Relaxed structures: Fm-3m SrF2(111) on C2/c SrAl4O7(100)

7 cells of SrF2(111) on 2 of SrAl4O7(100), with [12-3] along [01-1]; the film is strained by +2.5% and −3.7% in the plane and +0.8% along its normal. The learned potential PET-MAD placed the film on the substrate, for up to three pairs of terminations. DFT then relaxed up to 6 Å on each side of the interface, with the rest of the substrate held and the rest of the film rigid, and the same atoms of each slab alone.

The interface (48 Al, 84 F, 84 O and 54 Sr atoms), relaxed in r2SCAN+rVV10:
270
Lattice="5.5341 9.0115 0 -5.5341 9.0115 0 0 0 51.2" pbc="T T F"
O -2.176 8.813 6.795
O 3.358 8.813 6.795
Sr -1.154 6.594 7.084
Sr -1.154 15.606 7.084
O -0.379 2.238 7.763
O -2.256 4.504 7.756
O -0.379 11.249 7.763
O -2.256 13.515 7.756
O 0.365 4.993 7.916
Al -1.138 9.763 7.894
Al 4.396 9.763 7.894
O 0.365 14.004 7.916
Al -3.488 8.602 8.052
Al 2.046 8.602 8.052
Al -0.802 3.768 8.374
O -3.183 6.946 8.4
O 2.351 6.946 8.4
Al -0.802 12.779 8.374
Al 1.942 5.259 8.538
O 0.226 8.619 8.51
Al 1.942 14.27 8.538
O 0.226 17.631 8.51
O -2.583 9.826 8.968
O 2.951 9.826 8.968
O -0.95 3.908 10.21
O -0.95 12.92 10.21
O 1.818 4.798 10.251
O 1.818 13.81 10.251
Al 0.209 8.197 10.396
Al 0.209 17.208 10.396
Al -2.553 9.805 10.698
Al 2.981 9.805 10.698
O -0.315 6.613 10.868
O -0.315 15.625 10.868
Al 0.226 4.976 11.062
O -3.791 8.633 11.115
O 1.743 8.633 11.115
O -0.965 9.263 11.145
O 4.569 9.262 11.145
Al -2.491 12.907 11.146
Al 3.043 12.907 11.146
Al 0.226 13.987 11.062
O -2.985 11.293 11.413
O 2.549 11.293 11.413
Sr 0.548 1.714 12.636
O 0.548 4.277 12.636
O -2.219 4.734 12.636
Sr -2.219 7.298 12.636
Sr 3.315 7.298 12.636
Sr 0.548 10.725 12.636
O 0.548 13.289 12.636
O -2.219 13.746 12.636
O -0.667 8.661 14.122
O 4.867 8.661 14.122
O -3.434 9.362 14.122
O 2.1 9.362 14.122
O -1.319 2.335 14.2
Al -1.861 3.968 14.156
Al 0.906 5.043 14.156
O -4.086 6.676 14.2
O 1.448 6.676 14.2
O -1.319 11.347 14.2
Al -1.861 12.98 14.156
Al 0.906 14.055 14.156
Al -4.627 8.228 14.74
Al 0.907 8.228 14.74
Al -1.86 9.795 14.74
Al 3.674 9.795 14.74
O 2.083 4.002 15.014
O -0.684 5.009 15.014
O 2.083 13.014 15.014
O -0.684 14.021 15.014
O -4.72 8.508 16.507
O 0.814 8.508 16.507
O -1.953 9.515 16.507
O 3.581 9.515 16.507
Al 1.991 3.722 16.781
Al -0.776 5.29 16.781
Al 1.991 12.733 16.781
Al -0.776 14.301 16.781
O -1.318 6.841 17.32
O -4.085 11.182 17.32
O 1.449 11.182 17.32
O -1.318 15.853 17.32
O -1.97 4.156 17.399
O 0.797 4.856 17.399
Al -0.775 8.474 17.364
Al 4.759 8.474 17.364
Al -3.542 9.549 17.364
Al 1.992 9.549 17.364
O -1.97 13.167 17.399
O 0.797 13.867 17.399
Sr -0.418 2.792 18.885
Sr -3.185 6.22 18.885
Sr 2.349 6.22 18.885
O -3.185 8.783 18.885
O 2.349 8.783 18.885
O -0.418 9.24 18.885
O 5.116 9.24 18.885
Sr -0.418 11.803 18.885
O -2.367 11.234 20.189
O 3.178 11.209 20.243
O -1.581 4.87 20.319
O 1.187 13.274 20.293
O -1.565 13.892 20.285
O 1.157 4.263 20.358
Al -2.914 9.629 20.366
Al 2.619 9.601 20.4
Al -0.099 8.546 20.455
Al -0.132 17.55 20.468
O 0.468 6.919 20.594
Al -2.786 12.762 20.84
O 0.463 15.934 20.805
Al 2.745 12.745 20.879
Al -0.047 14.267 21.047
Al -0.066 5.329 21.053
O -1.702 8.689 21.241
O 3.809 8.652 21.315
O -4.501 9.668 21.264
O 1.074 9.609 21.37
O -2.74 12.801 22.577
O 2.753 12.784 22.634
O -0.111 4.899 22.82
O -0.037 13.722 22.775
Al -1.849 8.266 22.954
O -2.243 6.588 23.1
Al 3.725 8.28 23.072
Al -4.607 9.888 23.067
Al 0.927 9.712 23.208
O 3.683 6.584 23.371
Al 1.234 3.872 23.481
O -0.306 8.565 23.626
Al 1.246 12.755 23.633
Al -1.853 4.999 23.651
O 5.232 8.827 23.691
O -3.177 9.105 23.657
Al -1.814 13.894 23.701
Sr 1.004 15.866 23.727
O 0.608 2.353 23.858
O 2.352 8.953 23.889
O 0.63 11.208 24.036
Sr 1.147 6.919 24.625
O 2.106 4.804 24.656
O 2.146 13.716 24.82
F -0.806 13.539 25.149
F -0.913 5.3 25.218
F -3.937 7.605 25.973
F 4.2 10.635 25.996
F -2.789 11.501 26.049
F 0.374 8.749 26.349
Sr -4.569 9.998 26.33
F 3.173 6.685 26.434
Sr -0.549 11.052 26.489
Sr 2.771 9.004 26.715
Sr -2.051 3.669 26.814
Sr -1.615 7.337 26.827
Sr 2.11 4.545 27.017
Sr 0.048 15.101 26.989
F 0.469 6.28 27.433
F 1.731 11.12 27.483
F 0.232 3.146 27.597
F 4.989 8.363 27.612
F -2.228 9.459 27.553
F -3.127 5.639 27.728
F -1.143 13.19 27.762
F 2.526 8.647 29.144
F -2.12 3.48 29.284
F -1.395 7.333 29.265
F -4.507 9.935 29.256
F -0.537 11.107 29.25
F 1.895 4.751 29.423
F 0.189 15.087 29.367
Sr 0.223 3.041 30.112
Sr 0.969 6.908 30.064
Sr 4.96 8.255 30.118
Sr -2.193 9.512 30.07
Sr 1.757 10.793 30.092
Sr -2.951 5.631 30.181
Sr -1.331 13.302 30.198
F -0.603 5.217 30.969
F 3.35 6.504 30.969
F -3.765 7.792 30.969
F 0.188 9.079 30.969
F 4.14 10.366 30.969
F -2.975 11.654 30.969
F 0.978 12.941 30.969
F 0.232 3.038 32.624
F -2.93 5.612 32.624
F 1.022 6.9 32.624
F 4.975 8.187 32.624
F -2.14 9.474 32.624
F 1.813 10.762 32.624
F -1.349 13.336 32.624
Sr -0.581 5.199 33.477
Sr 3.372 6.487 33.477
Sr -3.743 7.774 33.477
Sr 0.21 9.061 33.477
Sr 4.163 10.349 33.477
Sr -2.952 11.636 33.477
Sr 1 12.923 33.477
F 1.769 4.788 34.328
F -1.394 7.363 34.328
F 2.559 8.65 34.328
F -4.556 9.937 34.328
F -0.603 11.225 34.328
F 3.35 12.512 34.328
F 0.188 15.087 34.328
F -0.559 5.183 35.984
F 3.394 6.47 35.984
F -3.721 7.758 35.984
F 0.232 9.045 35.984
F 4.185 10.332 35.984
F -2.93 11.62 35.984
F 1.023 12.907 35.984
Sr 1.791 4.77 36.836
Sr -1.371 7.345 36.836
Sr 2.582 8.632 36.836
Sr -4.534 9.92 36.836
Sr -0.581 11.207 36.836
Sr 3.372 12.494 36.836
Sr 0.21 15.069 36.836
F 0.188 3.071 37.688
F -2.975 5.646 37.688
F 0.978 6.934 37.688
F 4.931 8.221 37.688
F -2.184 9.508 37.688
F 1.769 10.796 37.688
F -1.394 13.37 37.688
F 1.813 4.754 39.344
F -1.349 7.329 39.344
F 2.604 8.616 39.344
F -4.512 9.903 39.344
F -0.559 11.191 39.344
F 3.394 12.478 39.344
F 0.232 15.053 39.344
Sr 0.212 3.054 40.198
Sr -2.951 5.628 40.198
Sr 1.002 6.916 40.198
Sr 4.955 8.203 40.198
Sr -2.16 9.49 40.198
Sr 1.793 10.778 40.198
Sr -1.369 13.352 40.198
F -0.606 5.217 41.054
F 3.347 6.504 41.054
F -3.768 7.791 41.054
F 0.185 9.079 41.054
F 4.138 10.366 41.054
F -2.978 11.653 41.054
F 0.975 12.941 41.054
F 0.24 3.029 42.681
F -2.923 5.604 42.681
F 1.03 6.891 42.681
F 4.983 8.179 42.681
F -2.132 9.466 42.681
F 1.821 10.753 42.681
F -1.341 13.328 42.681
Sr -0.573 5.19 43.538
Sr 3.38 6.477 43.538
Sr -3.735 7.765 43.538
Sr 0.218 9.052 43.538
Sr 4.171 10.339 43.538
Sr -2.945 11.627 43.538
Sr 1.008 12.914 43.538
F 1.791 4.769 44.374
F -1.371 7.344 44.374
F 2.581 8.632 44.374
F -4.534 9.919 44.374
F -0.581 11.206 44.374
F 3.372 12.494 44.374
F 0.21 15.068 44.374

The strained slab of Fm-3m SrF2(111) alone (84 F and 42 Sr atoms), relaxed in r2SCAN+rVV10:
126
Lattice="5.5341 9.0115 0 -5.5341 9.0115 0 0 0 32" pbc="T T F"
F -0.579 5.203 6.784
F 3.375 6.491 6.782
F -3.741 7.78 6.78
F 0.211 9.068 6.782
F 4.164 10.353 6.78
F -2.95 11.641 6.781
F 1.003 12.929 6.783
Sr 1.789 4.785 7.62
Sr -1.376 7.358 7.619
Sr 2.575 8.646 7.62
Sr -4.54 9.933 7.62
Sr -0.587 11.222 7.621
Sr 3.368 12.509 7.62
Sr 0.205 15.084 7.618
F 0.18 3.081 8.477
F -2.982 5.658 8.477
F 0.972 6.946 8.479
F 4.923 8.232 8.476
F -2.192 9.52 8.477
F 1.763 10.806 8.478
F -1.401 13.381 8.478
F 1.819 4.758 10.103
F -1.345 7.333 10.104
F 2.608 8.619 10.103
F -4.507 9.907 10.104
F -0.553 11.195 10.104
F 3.399 12.482 10.103
F 0.237 15.057 10.103
Sr 0.211 3.059 10.961
Sr -2.951 5.634 10.96
Sr 1.001 6.92 10.961
Sr 4.955 8.208 10.961
Sr -2.161 9.495 10.961
Sr 1.793 10.783 10.961
Sr -1.369 13.357 10.962
F -0.601 5.22 11.815
F 3.352 6.508 11.815
F -3.763 7.795 11.815
F 0.19 9.082 11.815
F 4.143 10.37 11.815
F -2.973 11.657 11.815
F 0.98 12.944 11.815
F 0.234 3.041 13.47
F -2.928 5.616 13.47
F 1.025 6.903 13.47
F 4.977 8.19 13.47
F -2.138 9.478 13.47
F 1.815 10.765 13.47
F -1.347 13.34 13.47
Sr -0.579 5.203 14.323
Sr 3.374 6.49 14.323
Sr -3.741 7.777 14.323
Sr 0.212 9.065 14.323
Sr 4.165 10.352 14.323
Sr -2.95 11.639 14.323
Sr 1.002 12.927 14.323
F 1.771 4.791 15.175
F -1.391 7.366 15.175
F 2.561 8.653 15.175
F -4.554 9.941 15.175
F -0.601 11.228 15.175
F 3.352 12.515 15.175
F 0.19 15.09 15.175
F -0.557 5.186 16.83
F 3.396 6.474 16.83
F -3.719 7.761 16.83
F 0.234 9.048 16.83
F 4.187 10.336 16.83
F -2.928 11.623 16.83
F 1.025 12.911 16.83
Sr 1.793 4.773 17.683
Sr -1.369 7.348 17.683
Sr 2.584 8.636 17.683
Sr -4.532 9.923 17.683
Sr -0.579 11.21 17.683
Sr 3.374 12.498 17.683
Sr 0.212 15.072 17.683
F 0.19 3.075 18.535
F -2.973 5.649 18.535
F 0.98 6.937 18.535
F 4.933 8.224 18.535
F -2.182 9.511 18.535
F 1.771 10.799 18.535
F -1.391 13.374 18.535
F 1.815 4.757 20.19
F -1.347 7.332 20.19
F 2.606 8.619 20.19
F -4.509 9.907 20.19
F -0.557 11.194 20.19
F 3.396 12.481 20.19
F 0.234 15.056 20.19
Sr 0.214 3.057 21.044
Sr -2.949 5.632 21.044
Sr 1.004 6.919 21.044
Sr 4.957 8.206 21.044
Sr -2.158 9.494 21.044
Sr 1.795 10.781 21.044
Sr -1.367 13.356 21.044
F -0.604 5.22 21.9
F 3.349 6.507 21.9
F -3.766 7.795 21.9
F 0.187 9.082 21.9
F 4.14 10.369 21.9
F -2.975 11.657 21.9
F 0.978 12.944 21.9
F 0.242 3.033 23.527
F -2.921 5.607 23.527
F 1.032 6.894 23.527
F 4.985 8.182 23.527
F -2.13 9.469 23.527
F 1.823 10.757 23.527
F -1.339 13.331 23.527
Sr -0.571 5.193 24.384
Sr 3.382 6.48 24.384
Sr -3.733 7.768 24.384
Sr 0.22 9.055 24.384
Sr 4.173 10.342 24.384
Sr -2.943 11.63 24.384
Sr 1.01 12.917 24.384
F 1.793 4.773 25.22
F -1.369 7.348 25.22
F 2.584 8.635 25.22
F -4.532 9.922 25.22
F -0.579 11.21 25.22
F 3.374 12.497 25.22
F 0.212 15.072 25.22
